Relaxed structures: R-3c LaAlO3(10-14) on P-4m2 Si3Ge(112) [diamond structure (110)]

1 cell of LaAlO3(10-14) on 1 of Si3Ge(112), with [1-210] along [1-10]; the film is strained by +2.6% and +2.3% in the plane and −1.0% along its normal. The learned potential PET-MAD placed the film on the substrate, for up to three pairs of terminations. DFT then relaxed up to 6 Å on each side of the interface, with the rest of the substrate held and the rest of the film rigid, and the same atoms of each slab alone.

The interface (14 Al, 12 Ge, 4 H, 14 La, 42 O and 36 Si atoms), relaxed in r2SCAN+rVV10:
122
Lattice="5.4703 0 0 0 7.7543 0 0 0 56" pbc="T T F"
H 3.625 5.804 6.941
H 3.58 1.839 6.971
H 0.528 3.796 6.957
H 0.485 7.722 6.983
Si 2.723 1.865 8.197
Si 1.407 3.798 8.164
Ge 2.717 5.775 8.181
Si 1.353 7.719 8.2
Si 4.115 1.853 10.084
Ge 0.006 3.818 10.093
Si 4.096 5.774 10.12
Si 5.467 7.686 10.112
Ge 2.735 1.874 12.036
Si 2.737 5.747 12.041
Si 1.374 7.663 12.017
Si 1.366 3.836 12.059
Si 4.103 1.885 13.992
Si 0 3.805 13.973
Si 4.103 5.724 13.954
Ge 0 7.682 13.973
Si 2.735 1.875 15.911
Si 1.368 3.794 15.892
Ge 2.735 5.752 15.911
Si 1.368 7.71 15.931
Si 4.103 1.865 17.831
Ge 0 3.823 17.85
Si 0 7.7 17.85
Si 4.103 5.781 17.869
Ge 2.735 1.893 19.788
Si 1.368 3.851 19.808
Si 2.735 5.77 19.788
Si 1.368 7.69 19.769
Si 4.103 1.922 21.746
Si 0 3.841 21.727
Si 4.103 5.76 21.708
Ge 0 7.718 21.727
Si 1.368 3.831 23.646
Si 2.735 1.911 23.666
Ge 2.735 5.789 23.666
Si 1.368 7.746 23.685
Si 4.099 1.889 25.591
Ge 5.469 3.846 25.597
Si 4.105 5.807 25.633
Si 0.001 7.727 25.605
Si 1.363 3.872 27.546
Si 1.346 7.701 27.535
Ge 2.722 1.905 27.551
Si 2.723 5.791 27.554
Si 4.199 1.938 29.418
Si 4.155 5.753 29.433
Si 0.127 3.859 29.533
Ge 0.114 7.71 29.584
O 3.317 1.959 30.921
O 3.297 5.731 30.966
La 1.955 3.847 32.095
La 2.018 7.731 32.074
Al 4.539 1.923 32.295
Al 4.564 5.769 32.31
O 4.685 3.844 32.404
O 4.452 7.718 32.404
O 0.725 5.866 33.164
O 0.612 1.81 33.286
O 3.225 1.988 33.539
O 3.341 5.704 33.663
Al 1.845 1.903 34.779
O 1.663 3.846 34.798
La 4.561 3.833 34.845
Al 1.832 5.782 34.78
O 1.94 7.713 34.825
La 4.559 7.746 34.817
O 0.309 5.878 35.957
O 0.472 1.801 36.117
O 3.222 2.01 36.093
O 3.046 5.669 36.257
Al 4.551 1.898 37.439
La 1.812 3.836 37.439
O 4.723 3.838 37.438
Al 4.552 5.775 37.439
La 1.819 7.713 37.439
O 4.381 7.714 37.44
O 3.077 2.01 38.658
O 0.557 5.886 38.658
O 0.34 1.782 38.865
O 3.293 5.657 38.865
Al 1.817 1.891 40.082
O 1.646 3.83 40.083
La 4.555 3.829 40.082
Al 1.816 5.768 40.082
O 1.987 7.707 40.081
La 4.548 7.706 40.082
O 3.292 2.002 41.3
O 0.342 5.88 41.301
O 0.558 1.773 41.508
O 3.076 5.651 41.508
Al 4.551 1.884 42.725
La 1.812 3.821 42.725
O 4.723 3.823 42.724
Al 4.552 5.76 42.725
La 1.819 7.699 42.724
O 4.381 7.699 42.725
O 3.016 1.988 43.875
O 3.19 5.648 44.033
O 0.462 5.874 44.044
O 0.307 1.767 44.193
La 4.591 3.841 45.323
Al 1.813 1.88 45.371
O 1.637 3.814 45.361
Al 1.832 5.755 45.372
O 1.948 7.699 45.393
La 4.596 7.661 45.387
O 3.355 2.002 46.426
O 3.264 5.624 46.526
O 0.507 5.837 46.839
O 0.591 1.799 46.953
Al 4.415 1.911 47.892
Al 4.386 5.72 47.927
La 1.92 3.814 48.043
O 4.75 3.827 48.041
O 4.49 7.684 47.953
La 1.992 7.687 48.104
O 2.937 1.912 48.974
O 2.913 5.721 49.039

The strained slab of R-3c LaAlO3(10-14) alone (14 Al, 14 La and 42 O atoms), relaxed in r2SCAN+rVV10:
70
Lattice="5.4703 0 0 0 7.7543 0 0 0 32" pbc="T T F"
O 2.9 1.94 7.044
O 2.917 5.751 7.11
La 1.885 3.841 8.023
O 4.743 3.838 8.031
La 1.953 7.729 7.956
Al 4.367 1.94 8.148
O 4.49 7.733 8.109
Al 4.394 5.753 8.18
O 0.577 5.869 9.121
O 0.503 1.824 9.217
O 3.259 2.043 9.55
O 3.348 5.664 9.651
Al 1.823 1.908 10.703
O 1.623 3.849 10.705
Al 1.802 5.782 10.703
O 1.944 7.718 10.673
La 4.579 7.746 10.686
La 4.574 3.825 10.756
O 0.295 5.901 11.881
O 0.449 1.785 12.024
O 3.179 2.021 12.042
O 3.007 5.673 12.196
Al 4.54 1.901 13.357
La 1.801 3.839 13.357
O 4.711 3.84 13.356
Al 4.54 5.778 13.357
La 1.808 7.716 13.356
O 4.369 7.717 13.357
O 3.065 2.013 14.575
O 0.545 5.889 14.575
O 0.329 1.784 14.783
O 3.281 5.66 14.783
Al 1.805 1.893 16
O 1.634 3.832 16
La 4.543 3.831 15.999
Al 1.805 5.771 16
O 1.976 7.71 15.999
La 4.536 7.708 16
O 3.28 2.004 17.218
O 0.33 5.883 17.218
O 0.546 1.775 17.425
O 3.064 5.654 17.425
Al 4.54 1.886 18.642
La 1.801 3.824 18.642
O 4.711 3.825 18.642
Al 4.54 5.763 18.642
La 1.808 7.701 18.642
O 4.369 7.702 18.643
O 3.005 1.991 19.793
O 3.179 5.65 19.95
O 0.45 5.877 19.962
O 0.295 1.77 20.11
La 4.58 3.844 21.241
Al 1.802 1.883 21.289
O 1.626 3.817 21.279
Al 1.82 5.757 21.29
O 1.936 7.701 21.311
La 4.584 7.663 21.304
O 3.344 2.005 22.343
O 3.252 5.627 22.444
O 0.496 5.84 22.756
O 0.579 1.801 22.87
Al 4.404 1.913 23.809
Al 4.375 5.723 23.845
O 4.478 7.686 23.871
La 1.908 3.816 23.96
O 4.738 3.83 23.959
La 1.981 7.69 24.022
O 2.925 1.915 24.891
O 2.902 5.724 24.957

The interface (14 Al, 12 Ge, 4 H, 14 La, 42 O and 36 Si atoms), relaxed in r2SCAN+rVV10:
122
Lattice="5.4703 0 0 0 7.7543 0 0 0 56" pbc="T T F"
H 3.58 1.839 7.049
H 0.528 3.796 7.034
H 3.625 5.804 7.018
H 0.485 7.722 7.061
Si 1.407 3.798 8.242
Si 2.723 1.865 8.275
Ge 2.717 5.775 8.258
Si 1.353 7.719 8.277
Si 4.115 1.853 10.162
Ge 0.006 3.818 10.17
Si 4.096 5.774 10.197
Si 5.467 7.686 10.19
Ge 2.735 1.874 12.113
Si 1.366 3.836 12.137
Si 2.737 5.747 12.118
Si 1.374 7.663 12.094
Si 4.103 5.724 14.031
Si 4.103 1.885 14.07
Si 0 3.805 14.05
Ge 0 7.682 14.05
Si 2.735 1.875 15.989
Si 1.368 3.794 15.97
Ge 2.735 5.752 15.989
Si 1.368 7.71 16.008
Si 4.103 1.865 17.908
Ge 0 3.823 17.927
Si 4.103 5.781 17.947
Si 0 7.7 17.927
Si 1.368 7.69 19.847
Ge 2.735 1.893 19.866
Si 1.368 3.851 19.885
Si 2.735 5.77 19.866
Si 4.103 1.922 21.824
Si 0 3.841 21.805
Si 4.103 5.76 21.785
Ge 0 7.718 21.805
Si 2.735 1.911 23.743
Si 1.368 3.831 23.724
Ge 2.735 5.789 23.743
Si 1.368 7.746 23.762
Si 4.09 1.895 25.676
Ge 0.006 3.832 25.692
Si 4.117 5.796 25.69
Si 5.462 7.735 25.676
Si 2.721 5.787 27.572
Si 1.371 7.698 27.575
Ge 2.747 1.899 27.667
Si 1.372 3.864 27.669
Si 4.247 1.766 29.545
Si 5.362 4.016 29.517
Si 3.92 5.828 29.565
Ge 0.183 7.62 29.617
O 3.374 1.256 30.969
O 0.728 4.559 30.963
La 2.066 6.684 32.022
La 1.983 2.831 32.163
Al 4.822 4.798 32.242
Al 4.712 0.907 32.259
O 4.913 2.837 32.379
O 4.618 6.737 32.365
O 0.863 0.818 33.223
O 3.219 4.689 33.223
O 3.517 0.986 33.638
O 0.567 4.918 33.603
Al 2.039 0.897 34.775
La 4.763 2.848 34.812
O 1.887 2.856 34.761
Al 2.019 4.809 34.777
O 2.175 6.728 34.812
La 4.757 6.73 34.803
O 0.527 0.827 35.959
O 3.523 4.69 35.961
O 3.259 1.035 36.241
O 0.787 4.892 36.232
Al 4.762 0.924 37.428
La 2.023 2.863 37.428
O 4.932 2.863 37.429
Al 4.761 4.802 37.428
La 2.03 6.741 37.428
O 4.59 6.739 37.428
O 0.766 0.812 38.647
O 3.286 4.691 38.647
O 3.502 1.041 38.854
O 0.55 4.919 38.854
Al 2.026 0.932 40.071
O 1.855 2.869 40.07
La 4.765 2.871 40.071
Al 2.026 4.809 40.071
O 2.197 6.747 40.072
La 4.758 6.748 40.071
O 0.551 0.821 41.29
O 3.501 4.697 41.29
O 3.285 1.05 41.497
O 0.767 4.925 41.497
Al 4.762 0.939 42.714
La 2.023 2.878 42.714
O 4.932 2.877 42.715
Al 4.761 4.816 42.714
La 2.03 6.756 42.714
O 4.59 6.754 42.713
O 0.834 0.85 43.859
O 3.218 4.73 43.858
O 3.545 1.027 44.197
O 0.508 4.906 44.197
La 4.775 2.889 45.346
La 4.748 6.765 45.345
Al 2.027 0.945 45.359
O 1.921 2.886 45.374
Al 2.026 4.822 45.357
O 2.133 6.764 45.377
O 0.488 0.891 46.393
O 3.563 4.766 46.391
O 3.262 1.008 46.974
O 0.791 4.885 46.968
Al 4.981 0.945 47.902
Al 4.544 4.822 47.9
O 4.838 2.898 47.979
O 4.687 6.773 47.978
La 2.003 2.903 48.064
La 2.052 6.778 48.065
O 0.982 0.922 48.974
O 3.069 4.801 48.97

The strained slab of R-3c LaAlO3(10-14) alone (14 Al, 14 La and 42 O atoms), relaxed in r2SCAN+rVV10:
70
Lattice="5.4703 0 0 0 7.7543 0 0 0 32" pbc="T T F"
O 3.084 0.92 7.094
O 0.988 4.796 7.095
La 2.022 2.832 7.991
La 2.05 6.709 7.99
O 4.824 2.834 8.085
O 4.717 6.711 8.085
Al 4.551 0.905 8.163
Al 4.991 4.782 8.163
O 0.803 0.856 9.086
O 3.268 4.734 9.086
O 3.579 0.951 9.673
O 0.492 4.829 9.673
Al 2.037 0.908 10.706
O 1.938 2.845 10.679
La 4.782 2.838 10.719
Al 2.034 4.785 10.706
O 2.133 6.722 10.68
La 4.759 6.715 10.719
O 0.514 0.827 11.862
O 3.557 4.704 11.862
O 3.228 1 12.205
O 0.843 4.877 12.205
Al 4.771 0.915 13.356
La 2.032 2.854 13.356
O 4.941 2.854 13.357
Al 4.77 4.793 13.356
La 2.039 6.732 13.356
O 4.599 6.73 13.355
O 0.775 0.803 14.575
O 3.295 4.682 14.574
O 3.511 1.032 14.782
O 0.559 4.91 14.782
Al 2.035 0.923 15.999
O 1.864 2.86 15.998
La 4.774 2.862 15.999
Al 2.035 4.8 15.999
O 2.206 6.738 15.999
La 4.767 6.739 15.998
O 0.559 0.812 17.217
O 3.51 4.688 17.218
O 3.294 1.041 17.424
O 0.776 4.917 17.424
Al 4.771 0.93 18.642
La 2.032 2.869 18.641
O 4.941 2.869 18.642
Al 4.77 4.808 18.642
La 2.039 6.747 18.642
O 4.599 6.745 18.641
O 0.843 0.842 19.786
O 3.227 4.721 19.786
O 3.554 1.018 20.124
O 0.517 4.897 20.124
Al 2.036 0.936 21.286
O 1.929 2.877 21.302
La 4.784 2.88 21.273
Al 2.035 4.813 21.285
O 2.142 6.756 21.304
La 4.757 6.756 21.273
O 0.497 0.882 22.32
O 3.572 4.757 22.318
O 3.271 0.999 22.901
O 0.8 4.876 22.895
Al 4.989 0.936 23.829
Al 4.553 4.813 23.828
O 4.847 2.889 23.907
O 4.696 6.764 23.905
La 2.012 2.894 23.992
La 2.061 6.769 23.992
O 0.991 0.914 24.902
O 3.078 4.792 24.897

The interface (14 Al, 12 Ge, 4 H, 14 La, 42 O and 36 Si atoms), relaxed in r2SCAN+rVV10:
122
Lattice="5.4703 0 0 0 7.7543 0 0 0 56" pbc="T T F"
H 3.58 1.839 7.028
H 0.528 3.796 7.014
H 3.625 5.804 6.998
H 0.485 7.722 7.04
Si 1.407 3.798 8.221
Ge 2.717 5.775 8.238
Si 2.723 1.865 8.255
Si 1.353 7.719 8.257
Si 4.115 1.853 10.142
Ge 0.006 3.818 10.15
Si 4.096 5.774 10.177
Si 5.467 7.686 10.169
Ge 2.735 1.874 12.093
Si 1.366 3.836 12.116
Si 2.737 5.747 12.098
Si 1.374 7.663 12.074
Si 4.103 1.885 14.049
Si 0 3.805 14.03
Si 4.103 5.724 14.011
Ge 0 7.682 14.03
Si 1.368 3.794 15.949
Si 2.735 1.875 15.968
Ge 2.735 5.752 15.968
Si 1.368 7.71 15.988
Si 4.103 1.865 17.888
Ge 0 3.823 17.907
Si 4.103 5.781 17.926
Si 0 7.7 17.907
Ge 2.735 1.893 19.846
Si 2.735 5.77 19.846
Si 1.368 7.69 19.826
Si 1.368 3.851 19.865
Si 4.103 1.922 21.803
Si 0 3.841 21.784
Si 4.103 5.76 21.765
Ge 0 7.718 21.784
Si 2.735 1.911 23.723
Si 1.368 3.831 23.703
Ge 2.735 5.789 23.723
Si 1.368 7.746 23.742
Si 4.092 1.895 25.651
Ge 0.004 3.836 25.668
Si 4.117 5.802 25.673
Si 5.466 7.738 25.661
Ge 2.749 1.904 27.637
Si 1.376 3.87 27.637
Si 2.723 5.793 27.558
Si 1.372 7.702 27.567
Si 4.249 1.786 29.51
Si 5.371 4.019 29.48
Si 3.921 5.824 29.556
Ge 0.179 7.634 29.615
O 3.373 1.307 30.928
O 0.735 4.553 30.918
La 2.072 6.695 32.036
Al 4.691 0.924 32.233
La 1.979 2.845 32.174
Al 4.842 4.808 32.214
O 4.575 6.748 32.349
O 4.946 2.845 32.372
O 0.775 0.795 33.308
O 3.31 4.667 33.314
O 3.423 1.016 33.53
O 0.665 4.982 33.485
Al 2.053 0.904 34.77
O 1.842 2.864 34.757
La 4.739 2.867 34.804
Al 1.996 4.819 34.773
O 2.211 6.733 34.823
La 4.768 6.755 34.782
O 0.669 0.81 36.095
O 3.41 1.069 36.087
O 3.363 4.667 36.105
O 0.615 4.916 36.068
Al 4.756 0.923 37.42
La 2.018 2.861 37.419
O 4.927 2.862 37.42
Al 4.756 4.8 37.42
La 2.025 6.738 37.42
O 4.585 6.74 37.419
O 3.28 1.034 38.638
O 0.761 4.912 38.639
O 0.544 0.805 38.846
O 3.497 4.684 38.846
Al 2.021 0.916 40.063
O 1.85 2.855 40.062
La 4.76 2.853 40.063
Al 2.021 4.793 40.063
O 2.192 6.731 40.063
La 4.753 6.731 40.062
O 3.496 1.028 41.281
O 0.545 4.904 41.281
O 0.762 0.799 41.488
O 3.28 4.675 41.489
Al 4.756 0.908 42.706
La 2.018 2.846 42.705
O 4.927 2.847 42.706
Al 4.756 4.786 42.706
La 2.025 6.723 42.706
O 4.585 6.725 42.705
O 0.705 0.792 43.97
O 3.339 4.671 43.97
O 3.423 1.023 44.075
O 0.62 4.901 44.072
La 4.753 2.836 45.344
La 4.759 6.713 45.344
Al 1.995 0.912 45.352
O 1.875 2.855 45.367
Al 2.046 4.789 45.351
O 2.17 6.734 45.369
O 0.514 0.828 46.447
O 3.527 4.703 46.446
O 3.294 1.01 46.92
O 0.749 4.887 46.913
Al 4.989 0.911 47.926
Al 4.523 4.789 47.925
O 4.863 2.875 48.006
O 4.653 6.748 48.006
La 1.991 2.877 48.056
La 2.05 6.752 48.055
O 1 0.885 48.997
O 3.038 4.761 48.992

The strained slab of R-3c LaAlO3(10-14) alone (14 Al, 14 La and 42 O atoms), relaxed in r2SCAN+rVV10:
70
Lattice="5.4703 0 0 0 7.7543 0 0 0 32" pbc="T T F"
O 3.063 0.947 7.065
O 1.012 4.824 7.065
La 2.018 2.843 7.99
La 2.055 6.719 7.99
Al 4.539 0.925 8.13
O 4.856 2.849 8.053
Al 5.005 4.803 8.13
O 4.689 6.726 8.053
O 0.771 0.845 9.128
O 3.303 4.722 9.128
O 3.551 1.004 9.61
O 0.524 4.882 9.61
Al 2.067 0.929 10.704
O 1.894 2.863 10.682
La 4.774 2.867 10.714
Al 2.008 4.806 10.705
O 2.18 6.74 10.682
La 4.771 6.745 10.714
O 0.632 0.821 11.976
O 3.442 4.697 11.976
O 3.355 1.053 12.086
O 0.719 4.929 12.086
Al 4.771 0.93 13.357
La 2.034 2.869 13.356
O 4.943 2.869 13.357
Al 4.772 4.808 13.357
La 2.041 6.746 13.357
O 4.601 6.747 13.356
O 3.296 1.042 14.575
O 0.776 4.92 14.575
O 0.56 0.813 14.782
O 3.513 4.691 14.782
Al 2.037 0.924 15.999
O 1.866 2.863 15.999
La 4.776 2.861 15.999
Al 2.036 4.8 16
O 2.207 6.739 16
La 4.769 6.738 15.999
O 3.512 1.036 17.218
O 0.561 4.911 17.218
O 0.778 0.807 17.425
O 3.295 4.683 17.425
Al 4.771 0.916 18.642
La 2.034 2.854 18.642
O 4.943 2.855 18.643
Al 4.772 4.793 18.642
La 2.041 6.731 18.642
O 4.601 6.733 18.642
O 0.72 0.8 19.906
O 3.355 4.679 19.907
O 3.439 1.03 20.012
O 0.636 4.909 20.009
Al 2.011 0.92 21.289
La 4.769 2.844 21.281
O 1.89 2.863 21.304
Al 2.062 4.796 21.288
O 2.186 6.742 21.306
La 4.774 6.721 21.281
O 0.53 0.836 22.384
O 3.542 4.71 22.382
O 0.764 4.895 22.849
O 3.31 1.018 22.857
Al 5.005 0.918 23.863
O 4.878 2.882 23.942
Al 4.539 4.796 23.862
O 4.668 6.755 23.942
La 2.007 2.885 23.993
La 2.066 6.759 23.992
O 1.016 0.893 24.934
O 3.054 4.769 24.929
